Relaxed surfaces of HfSiO4 (I41/a)

Miller indices refer to the conventional cell with roughly a = 4.7 Å, c = 10.4 Å. A slab's termination, or an adsorbate's site, needn't be the most stable one. Unless it was free, the lattice is the bulk crystal's, which may come from another functional.

A (121) slab (10 Hf, 40 O and 10 Si atoms), relaxed in r2SCAN+rVV10:
60
Lattice="6.187 0 0 -0.8025 9.0583 0 0 0 25.4301" pbc="T T F"
O -0.529 8.801 7.417
Hf 3.885 8.569 8.065
O 4.933 3.55 8.223
O 3.414 1.251 8.32
O 0.932 2.159 8.29
O 1.896 7.762 8.278
O 0.841 5.227 8.563
Si 3.79 2.734 8.9
O 4.283 6.827 8.854
Hf 1.395 0.446 8.96
Si 1.478 6.501 9.213
Hf 0.381 3.531 9.548
O 2.604 3.577 9.616
O 5.55 0.19 9.746
O 0.301 7.299 10.173
Si 4.946 6.603 10.288
O 4.568 2.396 10.436
O 2.422 6.093 10.499
O 4.994 5.023 10.604
O 3.189 0.004 10.741
Si 4.597 0.802 10.915
O 1.034 1.703 10.851
Hf 3.278 4.166 11.486
O 4.289 7.364 11.609
O 1.132 4.124 11.746
Hf 2.023 7.422 12.033
O 5.112 0.718 12.439
Si 1.505 1.571 12.406
O 2.989 2.337 12.509
O 0.662 8.962 12.676
O 0.33 6.385 12.755
O 4.993 3.952 12.921
Si 0.29 4.717 13.024
O 2.87 5.571 12.991
Hf 5.156 7.925 13.397
O 0.663 2.164 13.684
O 2.891 7.983 13.821
Hf 4.704 2.123 13.944
Si 3.385 5.486 14.515
O 0.761 4.586 14.58
O 4.793 6.284 14.689
O 2.988 1.265 14.826
O 5.56 0.195 14.931
O 3.414 3.893 14.994
Si 2.233 8.744 15.142
O 0.691 8.048 15.257
O 2.432 6.098 15.684
O 5.378 2.711 15.815
Hf 1.413 2.757 15.882
Si -0.486 8.846 16.217
Si 4.192 3.554 16.53
Hf 0.399 5.843 16.47
O 2.897 8.52 16.576
O 0.954 1.062 16.867
O 0.862 4.13 17.14
O 4.568 5.037 17.11
O 3.049 2.738 17.207
O 5.283 7.585 17.152
Hf 3.294 6.778 17.365
O 1.522 6.546 18.013

A (132) slab (16 Hf, 64 O and 16 Si atoms), relaxed in r2SCAN+rVV10:
96
Lattice="6.187 0 0 0.9924 13.0595 0 0 0 27.0848" pbc="T T F"
O 1.268 12.58 7.417
O 5.022 3.515 7.658
O 0.896 2.049 7.903
O 3.443 1.214 8.018
Hf 5.678 12.493 8.106
Si 3.828 2.772 8.361
O 3.699 11.727 8.423
Hf 1.403 0.442 8.805
O 2.575 3.678 8.86
O 6.711 7.604 9.044
Hf 0.429 3.521 9.061
O 2.663 9.271 9.106
O 6.056 10.918 9.19
O 2.64 6.131 9.509
O 5.198 5.328 9.603
Si 3.279 10.635 9.561
O 5.541 0.378 9.653
O 4.584 2.667 9.946
Si 5.602 6.871 9.864
O 2.093 11.596 10.339
O 1.014 1.992 10.45
Hf 2.161 7.779 10.364
O 4.401 7.794 10.458
O 3.189 0.35 10.645
Hf 3.328 4.71 10.633
Si 6.739 10.95 10.637
Si 4.589 1.175 10.723
O 4.209 10.456 10.909
O 1.164 4.415 10.97
O 6.785 9.433 11.186
O 6.425 6.783 11.415
O 6.094 11.906 11.829
Si 1.535 2.12 11.993
O 2.994 2.86 12.004
O 5.005 4.517 12.111
Si 6.479 5.24 12.055
O 2.822 6.145 12.057
O 5.106 1.356 12.244
Hf 5.069 8.71 12.19
Hf 3.842 11.999 12.223
O 2.915 8.68 12.376
O 1.467 0.551 12.549
O 2.095 11.084 12.987
O 0.658 2.915 13.164
Hf 4.597 2.983 13.52
O 4.79 7.067 13.488
Si 2.044 9.488 13.485
O 4.633 10.327 13.474
O 0.751 5.42 13.611
Si 3.341 6.259 13.599
O 6.781 8.68 13.597
Hf 6.974 12.764 13.565
O 4.727 12.831 13.921
O 3.289 4.663 14.097
O 2.925 2.136 14.536
O 2.469 7.066 14.709
O 5.473 1.331 14.841
Hf 1.542 3.748 14.862
Hf 6.502 7.037 14.895
O 2.563 9.601 15.028
Si 5.092 10.507 15.03
O 6.567 11.23 14.974
Si 2.857 0.568 15.092
O 2.391 12.886 15.08
O 5.478 3.841 15.256
O 5.146 8.963 15.67
O 4.786 6.314 15.899
O 4.22 11.331 16.115
O 1.175 5.291 16.176
Si 5.99 1.512 16.362
O 1.204 2.337 16.44
Si 4.833 4.796 16.448
Hf 2.057 11.037 16.452
O 3.378 0.695 16.635
O 0.983 7.953 16.627
O 3.291 4.151 16.746
Hf 3.223 7.968 16.72
O 5.995 0.021 17.139
Si 5.969 8.876 17.221
O 5.038 2.309 17.432
Si 2.105 5.111 17.524
O 6.373 10.419 17.482
O 2.745 9.616 17.576
O 5.515 4.829 17.895
O 2.721 6.475 17.979
O 4.86 8.142 18.041
Hf 4.956 12.226 18.024
O 2.81 12.069 18.225
Hf 2.989 2.245 18.28
O 1.685 4.02 18.662
Si 1.556 12.975 18.724
Hf 5.893 3.254 18.979
O 0.949 1.473 19.067
O 3.497 0.638 19.182
O 6.549 12.232 19.427
O 4.117 3.167 19.668

A (110) slab (8 Hf, 32 O and 8 Si atoms), relaxed in r2SCAN+rVV10:
48
Lattice="6.187 0 0 -2.5973 5.6154 0 0 0 27.3471" pbc="T T F"
O 3.742 4.821 7.316
O -0.845 2.841 7.648
O 1.467 1.704 7.964
Hf 3.401 2.793 7.989
O 3.798 0.784 8.101
Si 0.935 0.196 8.257
O 1.887 4.035 9.029
Si 4.416 0.028 9.343
Hf 0.116 2.917 9.296
O -0.692 4.979 9.309
O -0.187 0.671 9.524
O 4.161 2.686 9.873
O 1.864 2.061 10.793
O 3.785 0.159 10.873
Si 3.252 2.827 11.227
Hf 1.555 0.002 11.267
O -0.275 3.582 11.436
O 3.373 4.452 11.519
O 0.151 1.208 12.439
O 3.796 2.082 12.584
Hf 4.629 0.002 12.809
Si 0.234 2.825 12.777
O 1.676 3.527 13.169
O -0.176 5.477 13.159
O -0.627 2.946 14.188
O 3.709 4.896 14.178
Hf 3.352 2.806 14.539
Si -1.036 5.599 14.57
O 4.185 0.726 14.763
O 1.644 1.6 14.908
O 2.011 3.971 15.828
O -0.528 4.841 15.911
Hf 0.24 2.806 16.08
Si 2.133 5.596 16.12
O 4.197 2.649 16.474
O -0.069 0.747 16.554
O 3.821 0.121 17.474
O 1.982 2.137 17.823
Si 3.566 2.78 18.004
O -0.111 3.444 18.038
Hf -0.919 5.506 18.051
O 3.498 4.388 18.318
Si 0.859 2.611 19.09
O 4.184 2.024 19.246
Hf 4.581 0.014 19.359
O 0.327 1.103 19.383
O 0.043 5.582 19.699
O 1.642 3.602 20.031

A (102) slab (12 Hf, 48 O and 12 Si atoms), relaxed in r2SCAN+rVV10:
72
Lattice="4.7127 0 0 0 14.0547 0 0 0 25.0444" pbc="T T F"
O 0.579 8.154 7.247
O 1.66 4.58 7.698
O 2.761 10.927 7.94
O 0.123 0.576 8.101
O 2.509 2.011 8.083
Hf 1.101 6.523 8.237
Hf 1.219 9.807 8.249
O 4.12 5.426 8.434
O 0.407 11.948 8.496
Si 1.675 3.276 8.586
O 2.471 8.192 8.769
Si 0.93 13.451 8.772
O 2.52 13.518 9.047
Hf 3.635 1.357 9.547
O 0.411 2.815 9.541
O 4.327 9.737 9.646
Hf 3.421 11.676 9.707
Si 3.543 5.031 9.864
O 2.68 3.573 10.005
O 2.262 6.035 10.015
O 0.108 7.313 9.973
Si 3.554 8.349 9.955
O 1.906 10.385 10.261
O 0.223 13.661 10.362
O 0.002 4.928 11.007
O 1.966 1.243 11.227
O 2.793 8.157 11.391
O 4.662 11.406 11.624
O 2.499 12.76 11.57
Hf 1.113 3.248 11.732
Hf 1.205 6.763 11.692
Si 1.144 10.293 11.701
Si 1.291 13.859 11.665
O 4.273 1.879 11.999
O 0.456 8.859 12.084
O 2.313 4.998 12.289
O 2.399 10.469 12.756
O 4.256 6.609 12.96
O 0.44 13.589 13.045
Si 3.569 5.175 13.344
Hf 3.599 12.219 13.312
Si 3.422 1.609 13.379
O 0.051 4.062 13.42
Hf 3.508 8.705 13.352
O 2.213 2.708 13.474
O 1.92 7.311 13.654
O 2.746 0.171 13.817
O 4.71 10.54 14.037
O 4.489 1.807 14.683
O 2.807 5.082 14.784
O 2.45 9.432 15.03
O 2.033 11.895 15.04
Si 1.159 7.119 15.089
O 4.605 8.154 15.072
Si 1.17 10.437 15.181
Hf 1.292 3.792 15.338
O 0.386 5.731 15.399
Hf 1.078 0.056 15.497
O 4.302 12.653 15.503
O 2.192 1.949 15.998
Si 3.782 2.017 16.272
O 2.242 7.276 16.275
O 4.306 3.519 16.549
Si 3.038 12.191 16.458
O 0.593 10.041 16.611
Hf 3.494 5.661 16.796
Hf 3.611 8.945 16.808
O 4.59 0.837 16.943
O 2.203 13.457 16.961
O 1.952 4.54 17.104
O 3.053 10.888 17.346
O 4.133 7.313 17.797
